Relaxed surfaces of MgZn3O4 (Pmn21)

Miller indices refer to the conventional cell with roughly a = 6.5 Å, b = 5.6 Å, c = 5.2 Å. A slab's termination, or an adsorbate's site, needn't be the most stable one. Unless it was free, the lattice is the bulk crystal's, which may come from another functional.

A (010) slab (4 Mg, 16 O and 12 Zn atoms), relaxed in r2SCAN+rVV10:
32
Lattice="5.1708 0 0 0 6.4688 0 0 0 23.6654" pbc="T T F"
O 3.2 1.629 7.189
O 3.2 4.84 7.189
Zn 5.012 1.612 7.483
Zn 5.012 4.857 7.483
Zn 2.612 0 7.971
Mg 2.585 3.234 8.018
O 0.638 0 8.138
O 0.639 3.234 8.122
O 3.236 0 9.944
O 3.212 3.234 9.928
Mg 0.025 0 10.032
Zn 0.004 3.234 10.052
O 0.642 1.614 10.921
Zn 2.622 1.612 10.858
O 0.642 4.855 10.921
Zn 2.622 4.857 10.858
O 3.227 1.621 12.745
O 3.227 4.848 12.745
Zn 0.037 1.622 12.807
Zn 0.037 4.846 12.807
Zn 2.59 0 13.614
Mg 2.611 3.234 13.633
O 0.626 0 13.737
O 0.651 3.234 13.721
O 3.224 0 15.544
O 3.223 3.234 15.527
Mg 0 0 15.648
Zn 0.027 3.234 15.694
Zn 2.427 1.622 16.182
Zn 2.427 4.847 16.182
O 0.615 1.605 16.476
O 0.615 4.864 16.476

A (110) slab (6 Mg, 24 O and 18 Zn atoms), relaxed in r2SCAN+rVV10:
48
Lattice="5.1708 0 0 0 8.5569 0 0 0 26.3396" pbc="T T F"
O 0.636 7.93 7.149
Zn 2.459 7.742 7.398
O 3.233 6.057 7.572
Zn 5.068 6.313 7.72
O 0.635 2.471 8.261
Mg 0.013 0.67 8.439
O 3.227 0.589 8.53
Zn 2.455 2.339 8.552
Mg 2.598 5.439 9.284
O 0.641 5.495 9.317
Zn 0.023 3.65 9.624
O 3.225 3.647 9.706
O 0.613 0.011 10.256
Zn 2.588 8.519 10.343
O 3.202 6.694 10.691
Zn 0.012 6.752 10.714
O 0.623 3.067 11.442
Zn 2.592 3.043 11.48
Zn 0.018 1.215 11.688
O 3.206 1.193 11.738
O 0.62 6.113 12.466
Zn 2.596 6.105 12.468
Mg 0.014 4.289 12.833
O 3.217 4.28 12.867
O 0.632 0.608 13.473
Mg 2.6 0.599 13.507
Zn 0.011 7.34 13.872
O 3.205 7.332 13.874
O 0.62 3.695 14.602
Zn 2.603 3.673 14.652
Zn 0.007 1.845 14.86
O 3.208 1.822 14.898
Zn 2.598 6.693 15.625
O 0.617 6.751 15.648
Zn 0.003 4.926 15.997
O 3.198 4.878 16.083
O 0.64 1.241 16.634
Zn 2.608 1.239 16.715
O 3.226 7.95 17.023
Mg 0.012 8.007 17.056
Zn 5.041 2.55 17.788
O 0.641 4.299 17.81
Mg 2.598 4.218 17.9
O 3.22 2.417 18.079
Zn 2.483 7.132 18.62
O 0.648 7.388 18.768
Zn 5.045 5.704 18.942
O 3.221 5.516 19.191

A (100) slab (4 Mg, 16 O and 12 Zn atoms), relaxed in r2SCAN+rVV10 with the first 16 atoms held:
32
Lattice="5.1708 0 0 0 5.6014 0 0 0 25.6492" pbc="T T F"
Mg 0 0.93 10.394
O 3.203 0.929 10.394
O 0.607 4.671 10.394
Zn 2.584 4.653 10.394
O 0.609 1.863 12.003
Zn 2.586 1.872 12.011
Zn 0 3.729 12.012
O 3.194 3.739 12.02
O 3.192 0.93 13.629
Zn 5.169 0.948 13.629
O 0.617 4.673 13.629
Mg 2.586 4.672 13.629
Zn 2.586 1.872 15.247
Zn 0 3.729 15.245
O 3.194 3.739 15.237
O 0.609 1.863 15.255
O 0.628 4.654 7.147
O 3.205 0.943 7.152
Mg 2.51 4.778 7.26
Zn 5.046 0.75 7.389
Zn 2.598 1.873 8.737
Zn 0.012 3.723 8.738
O 3.198 3.744 8.747
O 0.619 1.862 8.781
Mg 0.017 0.907 16.895
O 3.226 0.945 16.87
O 0.633 4.665 16.865
Zn 2.603 4.685 16.901
Zn 2.479 2.082 18.259
Zn 5.07 3.549 18.272
O 0.648 1.852 18.457
O 3.235 3.781 18.493

A (120) slab (8 Mg, 32 O and 24 Zn atoms), relaxed in r2SCAN+rVV10:
64
Lattice="5.1708 0 0 0 14.0981 0 0 0 25.4656" pbc="T T F"
O 3.225 3.696 7.172
Zn 5.049 3.901 7.407
O 0.634 5.599 7.359
Zn 2.458 5.348 7.532
O 3.22 0.73 8.502
Mg 2.599 2.526 8.575
O 0.644 2.604 8.65
Zn 5.037 0.862 8.758
O 3.227 6.348 9.028
Mg 0.013 6.447 8.979
O 0.631 8.226 9.308
Zn 2.454 8.025 9.531
O 3.215 11.839 9.774
Zn 2.626 13.651 9.874
Zn 5.038 11.975 10.009
O 0.647 13.731 10.004
O 3.207 3.331 10.328
Zn 0.017 3.403 10.412
Zn 2.597 5.176 10.549
O 0.619 5.26 10.505
Zn 0.02 8.914 10.974
O 3.225 8.918 11.028
Mg 2.597 10.76 11.219
O 0.647 10.768 11.266
O 3.231 0.348 11.694
Mg 0.03 0.394 11.74
Zn 2.624 2.203 11.843
O 0.634 2.248 11.875
O 3.219 5.931 12.252
Zn 0.039 5.959 12.266
O 0.625 7.819 12.517
Zn 2.589 7.781 12.494
O 3.21 11.473 12.949
Zn 0.004 11.511 12.971
Zn 2.625 13.333 13.2
O 0.633 13.36 13.214
O 3.219 2.946 13.591
Zn 0.039 2.991 13.622
Mg 2.615 4.8 13.726
O 0.646 4.846 13.772
Mg 0.011 8.532 14.246
O 3.233 8.523 14.199
O 0.639 10.373 14.437
Zn 2.605 10.377 14.491
Zn 0.012 0.018 14.916
O 3.204 14.032 14.961
Zn 2.602 1.79 15.054
O 0.622 1.863 15.137
O 3.232 5.561 15.461
Zn 2.452 7.316 15.457
Zn 0.04 5.64 15.591
O 0.629 7.453 15.691
Zn 5.04 11.267 15.934
O 3.217 11.066 16.157
O 0.641 12.943 16.438
Mg 2.598 12.845 16.486
Zn 2.452 4.332 16.708
O 3.23 2.59 16.816
Mg 0.013 2.668 16.89
O 0.634 4.464 16.963
Zn 5.044 13.944 17.933
Zn 2.463 1.293 18.059
O 3.219 13.693 18.107
O 0.639 1.498 18.294
